Relaxed structures: amorphous Si66Al34 oxynitride with 45% N

A learned potential made each cell by melting and quenching, and DFT then relaxed it at 0 K.

A cell of the glass, with its volume free (Al13N27O33Si27), relaxed in r2SCAN+rVV10:
100
Lattice="10.394 0 0 0 10.394 0 0 0 10.394" pbc="T T T"
Al 2.316 4.326 0.079
N 3.975 5.051 0.142
N 9.279 5.751 0.05
Si 5.498 4.281 0.234
Si 9.765 1.806 0.424
O 2.674 2.577 0.41
O 1.414 9.741 0.461
N 9.221 0.185 0.896
O 9.996 7.88 0.992
Si 2.959 9.951 0.972
O 6.184 9.267 1.182
O 6.834 1.415 1.312
O 1.64 5.512 1.339
Si 0.056 9.488 1.279
Al 10.341 6.052 1.405
Si 5.027 8.126 1.638
Al 7.557 10.278 1.678
N 0.361 2.453 1.794
Si 2.106 2.206 1.933
N 5.914 4.211 1.982
N 3.482 8.689 1.983
N 2.821 0.74 2.293
Al 6.986 2.751 2.409
N 2.731 3.554 2.848
Si 1.876 5.028 2.889
O 0.292 9.551 2.885
N 5.564 7.285 2.994
N 0.049 5.011 3.106
Al 6.303 5.644 3.105
Si 10.052 3.234 3.16
Al 4.556 3.512 3.176
O 8.479 2.987 3.25
O 7.994 5.961 3.383
Al 3.133 9.751 3.494
O 7.48 10.316 3.475
O 5.635 2.152 3.573
O 2.651 6.172 3.717
Si 9.405 6.017 4.142
O 10.284 7.376 4.078
O 4.839 9.661 4.203
Al 6.02 0.639 4.345
O 4.929 4.887 4.277
Si 0.466 8.895 4.353
O 0.502 2.95 4.52
Si 5.431 8.062 4.497
N 2.017 9.271 4.885
Si 3.623 5.686 4.957
Al 8.044 9.826 5.133
N 6.888 8.356 5.289
O 9.753 9.485 5.432
O 2.681 2.008 5.52
O 2.658 4.527 5.605
N 4.423 7.104 5.604
Si 1.611 3.216 5.707
O 9.188 5.567 5.654
N 7.08 0.933 5.889
O 7.179 3.991 6.102
O 5.054 2.527 6.312
O 3.86 0.07 6.573
Si 6.654 2.512 6.552
Si 2.388 9.67 6.552
Si 3.731 1.692 6.726
Si 8.165 5.096 6.81
Si 6.969 8.081 6.937
N 0.75 3.029 7.158
N 1.171 0.11 7.322
O 7.267 6.468 7.291
Si 4.204 7.586 7.263
O 8.13 9.183 7.284
N 1.137 5.863 7.376
N 2.66 8.241 7.458
Al 9.971 9.493 7.456
Al 7.573 0.509 7.767
O 9.312 0.806 7.769
Si 0.444 1.508 7.94
N 5.62 8.413 7.949
Si 0.424 4.533 8.024
O 7.132 2.289 8.084
N 9.036 4.553 8.116
O 3.261 2.118 8.175
O 4.35 6.248 8.227
Si 1.427 7.228 8.231
N 10.328 8.065 8.619
Al 6.414 6.786 9.193
N 6.678 0.231 9.332
O 0.935 4.229 9.524
O 0.411 1.663 9.572
O 7.774 7.825 9.632
Al 3.894 1.748 9.739
Si 8.362 4.49 9.71
O 2.249 6.979 9.696
Si 5.482 9.454 9.724
N 6.733 5.076 9.758
Si 3.791 6.519 9.782
Si 9.301 7.367 9.807
Si 6.84 1.857 9.975
N 5.383 2.702 10.078
N 4.016 10.318 10.077
N 5.027 7.614 10.346
N 8.384 2.83 10.384

A cell of the glass, with its volume free (Al14N26O32Si25), relaxed in r2SCAN+rVV10:
97
Lattice="10.4094 0 0 0 10.4094 0 0 0 10.4094" pbc="T T T"
N 0.088 5.524 0.105
N 4.106 7.074 0.175
O 8.336 9.158 0.484
O 5.988 1.968 0.948
O 8.502 1.391 1.147
O 7.966 5.083 1.215
Si 3.802 3.799 1.541
Si 0.942 5.729 1.531
Si 1.995 9.066 1.531
N 2.575 4.983 1.563
O 6.21 8.166 1.571
Si 3.266 6.59 1.69
N 0.796 10.26 1.694
N 1.737 7.34 1.805
Si 7.675 8.707 1.921
N 3.956 2.321 2.449
Si 5.708 2.598 2.446
O 3.31 9.501 2.388
O 5.284 4.318 2.51
Si 8.587 5.732 2.534
Si 8.212 1.164 2.694
N 8.64 7.475 2.661
N 10.264 5.216 2.752
O 7.689 10.021 2.855
Al 3.618 0.638 3.15
O 3.903 6.473 3.245
Al 0.504 0.296 3.411
N 7.102 2.341 3.357
O 9.559 1.326 3.555
O 7.515 5.119 3.748
Al 5.606 5.608 3.767
O 5.12 0.473 4.113
Si 9.348 7.962 4.145
O 2.094 0.807 4.249
O 0.197 9.084 4.205
Si 0.224 5.087 4.439
Al 7.966 3.53 4.47
O 6.051 7.1 4.483
Si 3.076 6.111 4.787
N 9.738 3.727 4.925
N 10.088 6.67 4.962
N 1.821 4.982 5.105
O 8.144 8.559 5.092
O 4.396 5.119 5.163
Si 5.312 0.023 5.634
N 2.816 7.586 5.61
Si 6.897 7.678 5.694
Al 1.093 8.474 5.726
Si 2.431 0.746 5.924
N 3.733 10.12 6.145
O 9.396 1.036 6.246
Si 9.59 2.631 6.218
O 7.888 3.004 6.305
Al 3.935 3.796 6.31
N 5.735 8.77 6.43
O 1.258 10.193 6.521
N 2.889 2.218 6.585
Si 3.924 8.505 6.558
Al 9.462 6.798 6.7
N 6.308 0.749 6.796
O 5.525 3.356 6.75
N 7.616 6.658 6.844
O 10.172 8.437 6.882
Al 1.338 4.59 7.034
Si 6.654 2.355 7.261
Al 9.768 10.138 7.343
N 0.3 3.064 7.377
N 0.175 5.807 7.663
N 3.036 4.314 7.948
Si 6.489 9.789 7.858
O 3.667 8.175 8.102
N 8.118 9.52 8.163
Si 3.03 2.567 8.29
O 5.398 5.896 8.329
Si 6.987 6.063 8.292
Si 0.264 2.332 8.854
O 7.919 4.921 8.868
N 10.064 0.719 9.049
O 4.318 1.811 8.954
N 6.932 2.25 8.963
Al 4.043 5.286 9.248
Si 0.418 6.446 9.156
O 5.676 9.449 9.23
O 2.029 6.698 9.253
O 1.823 2.193 9.389
O 9.914 7.822 9.371
Si 8.441 8.471 9.441
O 7.2 7.31 9.5
Si 2.964 7.984 9.53
Al 8.429 1.557 9.877
Si 5.483 2.52 9.898
O 9.578 3.022 9.874
Al 8.923 4.634 10.239
N 2.222 9.291 10.209
Al 0.834 0.063 10.308
Al 5.705 8.061 10.337
N 4.547 3.92 10.398

A cell of the glass, with its volume free (Al13N27O33Si27), relaxed in r2SCAN+rVV10:
100
Lattice="10.4868 0 0 0 10.4868 0 0 0 10.4868" pbc="T T T"
O 5.492 1.86 0.11
Si 2.633 7.683 0.084
O 9.226 5.423 0.238
O 1.467 6.43 0.372
N 8.903 7.885 0.434
Al 5.692 0.091 0.523
N 3.345 3.841 0.476
N 6.09 8.713 0.583
Si 1.913 0.158 1.011
O 8.905 1.582 1.169
N 2.49 8.98 1.24
Al 5.333 7.19 1.318
Si 8.373 6.517 1.375
O 3.103 1.146 1.466
N 6.789 6.078 1.645
O 0.635 0.372 1.975
Si 3.523 3.909 2.216
O 5.484 0.359 2.251
N 4.428 5.354 2.42
Si 9.595 0.546 2.455
Al 8.46 2.857 2.546
O 8.993 9.542 2.55
N 6.751 3.37 2.6
O 1.984 4.145 2.609
Si 6.107 4.957 2.748
O 4.539 7.899 2.73
Si 4.1 0.976 2.759
O 9.481 4.217 2.816
N 9.16 6.761 2.855
Si 3.137 8.75 2.889
N 4.225 2.607 3.299
N 9.1 1.56 3.642
Si 8.967 8.289 3.586
O 3.332 10.226 3.573
N 2.383 7.557 3.801
Si 9.503 5.419 3.877
Al 3.883 6.392 3.902
Si 5.817 2.97 4.017
Al 1.616 4.278 4.279
O 7.545 8.308 4.322
N 5.788 4.703 4.475
N 0.494 5.689 4.591
N 10.295 8.414 4.722
Si 1.094 7.235 4.783
O 1.136 2.732 4.92
N 6.503 1.792 5.093
Al 8.387 1.455 5.247
O 2.964 5.093 5.199
O 8.501 5.15 5.178
O 4.71 7.458 5.258
Al 6.405 8.22 5.585
Al 5.78 5.184 6.195
Si 9.716 9.062 6.181
N 9.136 0.186 6.32
Si 5.765 0.805 6.255
O 6.371 9.809 6.252
Si 0.631 2.893 6.409
O 9.371 3.012 6.371
O 4.177 0.71 6.523
Si 8.418 4.378 6.602
O 6.743 6.683 6.569
N 2.088 7.117 6.634
Si 3.902 7.337 6.697
O 8.827 7.896 6.844
O 1.199 4.322 6.925
Si 2.516 5.293 6.922
N 6.834 3.922 6.989
N 4.28 5.711 7.235
N 0.524 9.363 7.291
N 0.949 1.698 7.539
Si 10.282 0.405 7.569
O 4.446 8.416 7.681
Si 7.92 6.923 7.752
O 6.061 1.543 7.889
Si 1.234 8.008 7.946
N 8.745 5.315 8.06
Al 4.226 0.773 8.26
Si 6.573 3.069 8.392
O 0.158 7.018 8.6
O 2.517 5.157 8.732
O 3.469 2.195 8.864
N 7.062 7.841 8.872
N 9.75 0.868 9.138
Al 4.236 5.451 9.13
Si 0.67 1.913 9.243
O 5.332 3.949 9.206
O 2.175 8.427 9.197
Al 5.228 8.408 9.286
Si 9.172 4.27 9.45
N 7.97 2.952 9.454
O 4.652 10.123 9.517
N 0.278 3.54 9.749
O 1.597 0.835 10.06
Si 8.459 1.349 10.055
Si 4.319 2.802 10.087
O 7.479 0.018 10.158
N 4.189 6.979 10.242
Al 1.774 4.592 10.269
Al 10.29 6.92 10.256
Si 7.561 8.686 10.27

A cell of the glass, with its volume free (Al14N26O32Si25), relaxed in r2SCAN+rVV10:
97
Lattice="10.3425 0 0 0 10.3425 0 0 0 10.3425" pbc="T T T"
O 0.168 9.295 0.2
Si 0.729 7.757 0.306
O 10.112 1.403 0.375
N 8.865 4.072 0.451
O 3.861 10.316 0.635
O 7.618 1.204 0.696
Al 3.719 8.421 0.695
N 4.428 4.998 0.786
N 9.637 6.873 0.772
Si 10.106 5.194 0.853
O 7.044 6.368 0.918
Si 4.563 3.296 1.022
O 7.547 8.899 1.046
Si 0.119 0.118 1.324
Al 8.835 2.483 1.287
N 2.103 7.711 1.307
O 3.165 2.447 1.445
Si 8.199 7.455 1.467
Si 3.058 0.888 1.819
O 1.591 0.333 1.883
Al 5.455 6.166 1.894
Si 7.725 10.316 1.877
O 0.565 4.934 2.176
O 5.539 2.942 2.267
N 4.501 7.836 2.337
N 9.314 10.239 2.503
Si 2.847 7.393 2.817
N 6.491 0.21 3.002
O 8.834 2.597 2.976
O 8.323 7.517 3.071
Al 5.136 9.293 3.233
N 3.808 0.42 3.303
Al 5.332 1.663 3.38
N 2.813 5.722 3.372
Si 1.21 5.112 3.635
N 5.656 5.595 3.679
O 8.477 5.149 4.057
N 2.36 8.466 4.073
Al 9.441 3.51 4.282
O 0.876 3.719 4.313
Si 4.127 5.152 4.317
Al 9.819 10.242 4.309
N 0.363 6.376 4.426
Si 9.023 6.902 4.44
O 1.107 0.446 4.474
Si 2.587 10.175 4.506
O 4.264 3.514 4.613
Si 6.969 5.365 4.758
O 5.817 9.006 4.838
O 9.965 8.507 4.923
Al 6.921 0.177 4.969
O 5.827 1.625 5.125
Si 1.154 7.74 5.071
O 8.535 0.515 5.229
N 7.511 6.858 5.482
Si 5.311 3.063 5.804
O 3.806 5.761 5.77
O 3.253 0.069 5.938
N 6.671 4.126 5.937
Si 6.308 7.962 6.026
N 9.295 3.31 6.069
O 1.689 2.354 6.585
N 1.916 7.647 6.62
O 7.192 9.185 6.78
Si 0.448 3.271 6.94
Si 3.504 6.806 6.963
Si 8.01 3.722 7.063
N 5.012 7.662 7.079
Al 2.301 0.853 7.196
O 4.616 2.937 7.213
O 0.934 4.858 7.267
O 9.617 8.133 7.509
Si 0.899 8.474 7.805
N 0.95 10.138 7.889
Si 8.296 8.865 7.963
O 7.162 2.549 8.119
N 8.438 4.889 8.27
N 10.101 2.627 8.423
N 3.211 5.771 8.376
Al 5.588 3.399 8.551
Si 1.491 5.691 8.583
O 3.138 1.022 8.707
Al 5.597 8.475 8.672
O 8.54 10.339 8.703
O 7.361 7.756 8.818
Al 10.21 0.877 8.877
O 5.796 5.166 8.921
N 5.726 10.265 9.014
N 1.172 7.362 9.069
Si 9.615 4.014 9.217
Al 7.131 1.045 9.251
Al 7.388 5.956 9.344
Si 4.452 0.869 9.533
Si 4.379 5.872 9.623
N 0.691 4.865 9.816
N 4.712 7.504 9.901
N 5.106 2.41 9.991

A cell of the glass, with its volume free (Al14N28O33Si27), relaxed in r2SCAN+rVV10:
102
Lattice="10.4958 0 0 0 10.4958 0 0 0 10.4958" pbc="T T T"
Si 4.629 6.396 0.015
O 5.146 4.907 0.144
Al 8.301 3.062 0.34
O 9.414 4.573 0.297
N 2.968 6.56 0.457
N 1.451 0.686 0.553
N 4.118 2.494 0.56
Al 8.85 10.421 0.578
Si 0.433 2.039 0.776
Si 7.143 7.934 0.813
Si 5.946 0.153 1.124
N 9.296 1.656 1.061
N 5.562 7.38 1.074
O 6.863 3.491 1.188
Si 5.271 3.635 1.154
N 7.287 9.581 1.228
Si 9.868 7.415 1.339
O 10.08 9.098 1.251
Al 1.3 9.598 1.354
N 1.169 3.255 1.776
N 4.528 9.861 1.833
Al 2.935 2.75 1.907
Al 10.48 4.687 1.947
N 8.235 7.17 1.99
N 0.509 6.478 2.062
O 6.496 1.261 2.226
Al 2.309 6.381 2.218
Si 4.897 8.21 2.404
O 4.469 3.741 2.652
O 3.505 7.528 3.005
N 1.875 9.81 3.012
Si 3.471 10.426 3.064
O 3.473 1.553 3.19
N 9.087 4.624 3.168
Si 8.216 6.049 3.498
Si 7.354 1.187 3.594
N 5.932 8.283 3.727
Al 7.724 8.533 3.657
N 2.321 5.541 3.899
O 6.743 5.511 4.104
N 8.866 1.949 4.154
N 7.924 10.222 4.199
Al 4.445 2.711 4.268
Si 9.229 3.582 4.473
O 3.886 9.748 4.492
O 6.087 1.635 4.592
N 8.731 7.256 4.571
Si 1.428 9.642 4.632
Al 2.978 7.014 4.789
O 10.257 9.635 4.81
Si 9.208 0.452 5.021
Si 1.827 4.435 5.005
O 2.848 3.178 5.145
O 0.288 3.794 5.072
Si 5.089 8.795 5.112
O 1.529 8.09 5.217
O 1.778 0.433 5.514
O 5.181 3.802 5.458
Si 6.456 4.776 5.548
Al 9.982 7.887 5.724
N 8.076 4.022 5.84
N 4.336 7.525 5.973
Si 5.782 0.927 6.135
O 4.263 1.448 6.131
O 5.867 9.822 6.071
O 2.275 5.181 6.522
O 0.025 6.253 6.452
N 9.554 0.929 6.658
Al 3.593 2.897 6.835
Al 0.999 1.053 6.894
Al 9.175 5.104 6.882
O 5.995 5.575 6.896
Al 8.365 2.489 7.217
N 6.858 1.421 7.291
Si 5.245 6.986 7.344
O 1.762 2.629 7.447
N 9.244 8.55 7.369
O 9.818 3.522 7.544
Si 1.294 6.053 7.501
O 6.62 7.849 7.517
Si 9.598 10.106 7.982
O 1.83 7.406 8.174
Si 8.057 7.594 8.233
N 0.78 10.418 8.307
O 4.383 2.903 8.389
Si 0.701 3.443 8.432
N 8.599 5.941 8.354
N 0.791 5.095 8.814
Si 7.189 1.047 8.927
N 4.369 7.038 8.893
O 3.307 0.639 9.048
O 7.927 2.59 9.133
N 8.507 10.484 9.232
Si 1.896 0.035 9.538
Si 2.763 7.485 9.526
Si 4.386 1.782 9.562
Si 9.76 5.654 9.558
O 0.476 2.58 9.707
O 7.623 7.797 9.802
N 5.849 0.838 9.983
O 10.047 7.092 10.234
O 2.193 8.956 10.209
